Relaxed structures: ScAu3O6

The amount of Pb in ScAu3O6 was varied, by putting it in place of one Au atom (site 2 of 3) in cells of 70, 30 and 20 atoms. In each cell the atoms and the lattice relaxed.

Pb substituting for Au (site 2 of 3) in ScAu3O6 (P-1), 4.76% Pb, spin-polarized, relaxed in r2SCAN:
70
Lattice="8.6064 -5.6679 -0.2295 8.825 3.8486 -5.5361 4.5602 8.0712 5.271" pbc="T T T"
O 9.617 2.2 -4.785
O 16.071 0.8 -3.915
O 12.21 3.723 -3.909
O 11.726 0.734 -3.81
O 7.854 3.645 -3.809
Sc 17.471 2.186 -3.199
Sc 13.032 -3.697 -2.987
Au 15.275 -0.787 -3.047
Sc 13.144 2.088 -2.981
Au 10.905 -0.846 -2.933
Sc 8.791 2.001 -2.883
Au 11.05 4.982 -2.914
O 18.842 3.556 -2.421
O 14.609 3.432 -2.173
O 10.102 -2.458 -2.093
O 10.248 3.381 -2.061
O 14.129 0.478 -2.036
O 5.856 3.298 -1.953
O 14.303 6.297 -2.022
O 9.849 0.457 -1.88
O 9.884 6.243 -1.917
O 5.4 0.311 -1.813
O 16.78 2.042 -1.164
O 16.793 7.858 -1.184
O 12.391 1.964 -1.043
O 12.585 7.76 -1.03
O 8.024 1.9 -0.941
O 3.647 1.795 -0.834
Au 15.396 3.204 -0.36
Au 17.595 6.21 -0.385
Au 10.873 -2.703 -0.282
Au 13.12 0.252 -0.314
Au 13.321 6.068 -0.299
Au 15.492 9.07 -0.346
Au 8.623 -5.649 -0.234
Au 6.457 -2.816 -0.184
Au 8.746 0.181 -0.24
Au 11.018 3.133 -0.249
Au 8.845 5.955 -0.213
Pb 10.711 8.492 -0.195
Au 4.383 0.088 -0.101
Au 6.635 3.047 -0.148
O 18.503 4.653 0.417
O 9.468 -1.546 0.467
O 9.63 4.29 0.547
O 14.045 4.368 0.461
O 5.099 -1.633 0.622
O 5.266 4.22 0.652
O 16.582 5.952 1.323
O 7.626 -0.105 1.397
O 12.1 0.024 1.398
O 16.222 2.95 1.433
O 12.282 5.859 1.435
O 7.828 5.74 1.503
O 11.794 2.888 1.571
O 7.407 2.779 1.656
O 12.001 8.685 1.692
O 3.028 2.738 1.771
Au 10.932 1.291 2.385
Sc 13.218 4.242 2.376
Au 6.587 1.178 2.493
Sc 8.831 4.145 2.477
Au 6.737 7.048 2.528
Au 11.152 7.107 2.511
Sc 4.484 4.077 2.576
O 14.231 2.661 3.332
O 10.247 5.508 3.282
O 9.787 2.548 3.416
O 5.872 5.486 3.388
O 12.388 4.089 4.278

Pb substituting for Au (site 2 of 3) in ScAu3O6 (P-1), 4.76% Pb, spin-polarized, relaxed in PBEsol:
70
Lattice="8.5674 -5.6357 -0.232 8.8042 3.8526 -5.5175 4.5563 8.0541 5.2467" pbc="T T T"
O 9.592 2.212 -4.766
O 16.024 0.824 -3.906
O 12.164 3.726 -3.904
O 11.698 0.747 -3.8
O 7.82 3.637 -3.81
Sc 17.416 2.216 -3.201
Sc 12.988 -3.666 -2.98
Au 15.225 -0.757 -3.042
Sc 13.103 2.105 -2.973
Au 10.87 -0.826 -2.926
Sc 8.762 2.006 -2.878
Au 11.023 4.989 -2.905
O 18.766 3.586 -2.434
O 14.558 3.451 -2.171
O 10.063 -2.433 -2.093
O 10.214 3.393 -2.057
O 14.101 0.513 -2.022
O 14.284 6.315 -2.01
O 9.839 0.485 -1.866
O 5.84 3.303 -1.949
O 9.875 6.255 -1.903
O 5.398 0.328 -1.796
O 16.726 2.066 -1.17
O 16.749 7.861 -1.191
O 12.358 1.983 -1.044
O 12.569 7.762 -1.028
O 8.012 1.917 -0.94
O 3.651 1.804 -0.829
Au 15.35 3.22 -0.365
Au 17.546 6.221 -0.391
Au 15.455 9.069 -0.352
Au 10.833 -2.676 -0.287
Au 13.075 0.272 -0.319
Au 10.986 3.143 -0.252
Au 13.29 6.072 -0.301
Au 8.59 -5.613 -0.235
Au 6.428 -2.796 -0.187
Au 8.714 0.195 -0.247
Au 6.619 3.051 -0.15
Au 8.824 5.952 -0.215
Pb 10.669 8.461 -0.201
Au 4.369 0.095 -0.1
O 18.455 4.678 0.414
O 9.421 -1.533 0.453
O 9.601 4.291 0.543
O 14.002 4.374 0.455
O 5.068 -1.627 0.617
O 5.248 4.211 0.648
O 16.526 5.951 1.302
O 7.575 -0.102 1.369
O 12.041 0.033 1.376
O 16.184 2.96 1.418
O 12.243 5.856 1.419
O 7.791 5.723 1.484
O 7.392 2.779 1.647
O 11.765 2.895 1.561
O 11.98 8.677 1.688
O 3.024 2.736 1.766
Au 10.89 1.305 2.364
Sc 13.179 4.25 2.362
Au 6.564 1.185 2.477
Sc 8.808 4.146 2.463
Au 6.726 7.039 2.514
Au 11.127 7.104 2.497
Sc 4.473 4.074 2.565
O 14.205 2.689 3.322
O 10.215 5.512 3.259
O 9.769 2.566 3.405
O 5.85 5.488 3.373
O 12.356 4.103 4.253

Pb substituting for Au (site 2 of 3) in ScAu3O6 (P-1), 4.76% Pb, spin-polarized, relaxed in HSE06 (doubtful):
70
Lattice="8.7401 -5.6964 -0.0689 8.7615 3.7134 -5.369 4.6277 7.9527 5.3867" pbc="T T T"
O 9.665 2.142 -4.594
O 11.716 0.645 -3.613
O 16.106 0.66 -3.633
O 7.924 3.591 -3.583
O 12.335 3.625 -3.596
Au 15.366 -0.937 -2.755
Sc 17.572 1.966 -2.837
Sc 13.138 -3.791 -2.741
Au 10.96 -0.95 -2.728
Sc 8.788 1.894 -2.713
Sc 13.193 1.932 -2.727
Au 11.053 4.813 -2.697
O 19.016 3.268 -2.022
O 10.217 -2.571 -1.872
O 5.283 0.176 -1.801
O 9.745 0.276 -1.797
O 14.091 0.257 -1.847
O 5.879 3.164 -1.807
O 10.305 3.206 -1.831
O 14.703 3.215 -1.849
O 9.779 6.011 -1.788
O 14.205 6.018 -1.817
O 3.566 1.666 -0.78
O 7.973 1.718 -0.794
O 12.377 1.742 -0.816
O 16.827 1.791 -0.841
O 12.543 7.489 -0.779
O 16.79 7.551 -0.84
Au 8.751 -5.683 -0.074
Au 6.552 -2.85 -0.06
Au 10.999 -2.786 -0.075
Au 8.82 0.086 -0.062
Au 13.238 0.122 -0.056
Au 15.501 3.016 -0.05
Au 4.421 0.041 -0.02
Au 6.663 2.95 -0.009
Au 11.081 2.991 -0.03
Au 8.884 5.818 -0.019
Au 13.373 5.87 -0.029
Au 17.694 5.975 -0.029
Pb 10.735 8.333 0.046
Au 15.545 8.824 -0.024
O 5.266 -1.591 0.735
O 9.67 -1.554 0.674
O 5.372 4.206 0.777
O 9.764 4.224 0.755
O 14.212 4.248 0.755
O 18.668 4.473 0.768
O 7.881 -0.115 1.67
O 12.377 -0.014 1.727
O 16.331 2.803 1.734
O 3.037 2.711 1.803
O 7.441 2.719 1.785
O 11.86 2.788 1.78
O 8.012 5.682 1.758
O 12.498 5.757 1.777
O 16.844 5.809 1.753
O 11.989 8.538 1.904
Au 6.686 1.105 2.637
Au 11.077 1.174 2.61
Sc 13.347 4.073 2.649
Sc 4.537 3.995 2.675
Sc 8.922 4.021 2.666
Au 6.782 6.915 2.68
Au 11.223 6.932 2.733
O 9.791 2.353 3.535
O 14.272 2.425 3.538
O 10.405 5.314 3.531
O 5.989 5.335 3.551
O 12.478 3.858 4.533

Pb substituting for Au (site 2 of 3) in ScAu3O6 (P-1), 4.76% Pb, spin-polarized, relaxed in HISS (doubtful):
70
Lattice="8.6661 -5.6891 -0.0624 8.6613 3.6776 -5.3591 4.5568 7.8896 5.3551" pbc="T T T"
O 9.552 2.111 -4.604
O 11.575 0.621 -3.605
O 15.922 0.624 -3.627
O 7.847 3.577 -3.58
O 12.212 3.598 -3.594
Sc 17.389 1.91 -2.829
Sc 13.012 -3.805 -2.731
Au 10.851 -0.971 -2.722
Au 15.21 -0.968 -2.749
Sc 8.697 1.869 -2.708
Sc 13.053 1.891 -2.725
Au 10.924 4.759 -2.701
O 18.841 3.195 -2.008
O 10.14 -2.587 -1.866
O 14.557 3.16 -1.853
O 5.213 0.143 -1.798
O 9.617 0.221 -1.802
O 13.928 0.199 -1.847
O 5.826 3.131 -1.808
O 10.207 3.157 -1.833
O 9.638 5.926 -1.8
O 14.021 5.93 -1.825
O 3.527 1.645 -0.766
O 7.886 1.685 -0.783
O 12.246 1.697 -0.805
O 16.636 1.723 -0.837
O 12.39 7.417 -0.777
O 16.605 7.466 -0.837
Au 8.678 -5.675 -0.068
Au 6.495 -2.85 -0.057
Au 10.894 -2.8 -0.073
Au 8.73 0.062 -0.063
Au 13.1 0.085 -0.06
Au 15.33 2.958 -0.061
Au 4.376 0.029 -0.021
Au 6.585 2.916 -0.016
Au 10.957 2.943 -0.038
Au 8.769 5.758 -0.035
Au 13.216 5.807 -0.04
Au 17.499 5.895 -0.045
Pb 10.607 8.261 0.037
Au 15.36 8.735 -0.041
O 5.217 -1.592 0.719
O 9.575 -1.567 0.66
O 9.648 4.176 0.727
O 14.051 4.191 0.726
O 18.451 4.385 0.732
O 5.3 4.17 0.752
O 7.834 -0.106 1.678
O 12.264 -0.028 1.719
O 16.134 2.746 1.717
O 7.928 5.648 1.741
O 16.673 5.752 1.732
O 2.979 2.688 1.792
O 7.339 2.687 1.773
O 11.712 2.742 1.765
O 12.368 5.713 1.76
O 11.821 8.466 1.879
Au 6.614 1.08 2.626
Au 10.963 1.133 2.601
Sc 8.819 3.972 2.646
Sc 13.199 4.013 2.63
Sc 4.478 3.96 2.661
Au 6.691 6.855 2.657
Au 11.087 6.863 2.708
O 9.672 2.289 3.517
O 14.102 2.347 3.515
O 10.301 5.25 3.508
O 5.931 5.278 3.529
O 12.346 3.799 4.525

Pb substituting for Au (site 2 of 3) in ScAu3O6 (P-1), 11.1% Pb, relaxed in r2SCAN:
30
Lattice="4.2673 -5.7758 -0.1001 -4.4573 -2.222 -5.3089 4.4452 3.752 -5.4383" pbc="T T T"
O 0.666 -0.192 -10.019
O 3.201 -4.505 -9.131
O 2.845 -1.62 -8.994
Sc 4.296 -0.293 -8.154
Au 2.068 -3.228 -8.11
Sc 0.016 -0.317 -7.938
O 1.367 1.063 -7.329
O 1.29 -4.831 -7.243
O 5.244 -1.913 -7.228
O 0.97 -1.954 -7.062
O 3.41 -0.542 -6.278
O -0.801 -0.443 -6.063
Au 4.256 -2.125 -5.463
Au 6.511 0.849 -5.494
Au -0.2 -7.952 -5.389
Au 2.064 -5.037 -5.42
Au -0.067 -2.17 -5.364
Pb 2.633 1.283 -5.409
O 5.019 -3.791 -4.684
O 0.674 -3.875 -4.637
O -1.098 -2.383 -3.668
O 3.295 -2.292 -3.692
O 2.817 -5.248 -3.599
O 3.071 0.529 -3.417
Au 1.981 -6.877 -2.827
Sc 4.269 -3.915 -2.783
Au 2.141 -1.04 -2.676
O 1.248 -2.643 -1.858
O 0.986 0.255 -1.704
O 3.447 -4.07 -0.846

Pb substituting for Au (site 2 of 3) in ScAu3O6 (P-1), 11.1% Pb, relaxed in PBEsol:
30
Lattice="4.2425 -5.7477 -0.1017 -4.4454 -2.2235 -5.2802 4.4469 3.7522 -5.4193" pbc="T T T"
O 0.67 -0.191 -9.973
O 3.18 -4.493 -9.103
O 2.846 -1.613 -8.956
Au 2.064 -3.216 -8.076
Sc 4.285 -0.275 -8.123
Sc 0.029 -0.318 -7.896
O 1.369 1.068 -7.307
O 1.283 -4.816 -7.216
O 5.243 -1.879 -7.189
O 0.995 -1.936 -7.015
O 3.396 -0.535 -6.263
O -0.771 -0.425 -6.023
Au 6.499 0.862 -5.477
Au -0.211 -7.925 -5.364
Au 2.052 -5.017 -5.396
Au 4.239 -2.106 -5.443
Pb 2.648 1.306 -5.383
Au -0.069 -2.164 -5.341
O 4.988 -3.768 -4.667
O 0.648 -3.875 -4.624
O -1.116 -2.386 -3.664
O 3.261 -2.289 -3.689
O 2.797 -5.221 -3.576
O 3.088 0.525 -3.391
Au 1.959 -6.847 -2.814
Sc 4.249 -3.892 -2.776
Au 2.138 -1.029 -2.661
O 1.228 -2.621 -1.853
O 1.009 0.274 -1.683
O 3.433 -4.044 -0.847

Pb substituting for Au (site 2 of 3) in ScAu3O6 (P-1), 11.1% Pb, relaxed in HSE06 (doubtful):
30
Lattice="4.3384 -5.7578 -0.0467 -4.5574 -2.1838 -5.3819 4.3717 3.6803 -5.3645" pbc="T T T"
Au 4.126 -4.235 -10.783
O 0.565 -0.184 -10.012
O 3.206 -4.451 -9.03
O 2.718 -1.612 -8.978
Au 1.982 -3.223 -8.085
Sc 4.209 -0.341 -8.094
Sc -0.118 -0.318 -7.955
O 1.304 0.99 -7.284
O 1.241 -4.827 -7.206
O 5.09 -2.015 -7.216
O 0.778 -1.999 -7.125
O 3.33 -0.607 -6.211
O -0.976 -0.499 -6.095
Au 2.028 -5.014 -5.396
Au -0.132 -2.15 -5.367
Au 4.231 -2.146 -5.401
Au 6.479 0.784 -5.395
Pb 2.554 1.215 -5.384
O 0.7 -3.79 -4.622
O 5.063 -3.755 -4.614
O 2.788 -5.203 -3.586
O -1.031 -2.295 -3.611
O 3.391 -2.237 -3.584
O 2.977 0.545 -3.388
Au 2.011 -6.843 -2.798
Sc 4.288 -3.917 -2.722
Au 2.123 -1.055 -2.651
O 1.302 -2.678 -1.829
O 0.852 0.165 -1.761
O 3.446 -4.114 -0.799

Pb substituting for Au (site 2 of 3) in ScAu3O6 (P-1), 16.7% Pb, relaxed in r2SCAN:
20
Lattice="0.004 3.6783 -5.3852 4.3048 -2.1262 -5.4599 -4.5118 -5.8951 -0.0041" pbc="T T T"
Au -0.219 -4.304 -10.781
O 3.252 1.319 -9.07
Au 2.093 2.591 -8.067
Sc -0.165 -6.174 -8.034
O 0.794 -2.037 -7.267
O 1.287 0.986 -7.202
O -1.016 -0.66 -6.258
O -1.035 -6.319 -6.149
Au -0.13 -2.239 -5.471
Au 2.09 0.76 -5.388
Pb -1.781 1.201 -5.435
O 0.63 -3.912 -4.68
O 0.71 1.967 -4.623
O -1.027 -2.359 -3.685
O -1.658 -5.368 -3.571
O -1.331 0.506 -3.425
Sc -0.154 -4.069 -2.769
Au -2.266 -1.106 -2.782
O -3.078 -2.71 -1.98
O -3.527 -5.681 -1.658

Pb substituting for Au (site 2 of 3) in ScAu3O6 (P-1), 16.7% Pb, relaxed in PBEsol:
20
Lattice="0.0189 3.6698 -5.3643 4.2859 -2.1124 -5.4445 -4.5072 -5.8953 -0.001" pbc="T T T"
Au -0.221 -4.304 -10.741
O 3.228 1.305 -9.051
Sc -0.169 -6.168 -7.998
Au 2.097 2.586 -8.037
O 0.813 -2.013 -7.231
O 1.278 0.993 -7.173
O -1.013 -0.666 -6.248
O -1.03 -6.305 -6.122
Au -0.131 -2.234 -5.456
Au 2.086 0.759 -5.368
Pb -1.751 1.205 -5.413
O 0.612 -3.902 -4.664
O 0.709 1.955 -4.603
O -1.048 -2.37 -3.688
O -1.652 -5.375 -3.557
O -1.302 0.492 -3.4
Sc -0.167 -4.059 -2.764
Au -2.255 -1.107 -2.769
O -3.079 -2.704 -1.983
O -3.495 -5.667 -1.631

Pb substituting for Au (site 2 of 3) in ScAu3O6 (P-1), 16.7% Pb, relaxed in HSE06 (doubtful):
20
Lattice="-0.0598 3.6463 -5.3653 4.2839 -2.1341 -5.4068 -4.5211 -5.8435 -0.0573" pbc="T T T"
Au -0.315 -4.309 -10.78
O 3.254 1.324 -8.981
O 2.852 -1.6 -8.843
Sc -0.225 -6.142 -8.039
Au 2.028 2.553 -8.031
O 0.662 -2.082 -7.268
O 1.265 0.943 -7.167
O -1.105 -6.323 -6.161
O -1.084 -0.662 -6.231
Au -0.181 -2.218 -5.447
Au 2.058 0.736 -5.361
Pb -1.875 1.177 -5.435
O 0.62 -3.852 -4.665
O 0.701 1.965 -4.609
O -1.701 -5.319 -3.605
O -1 -2.293 -3.636
Sc -0.176 -4.049 -2.766
Au -2.305 -1.096 -2.774
O -3.078 -2.716 -1.979
O -3.624 -5.687 -1.76
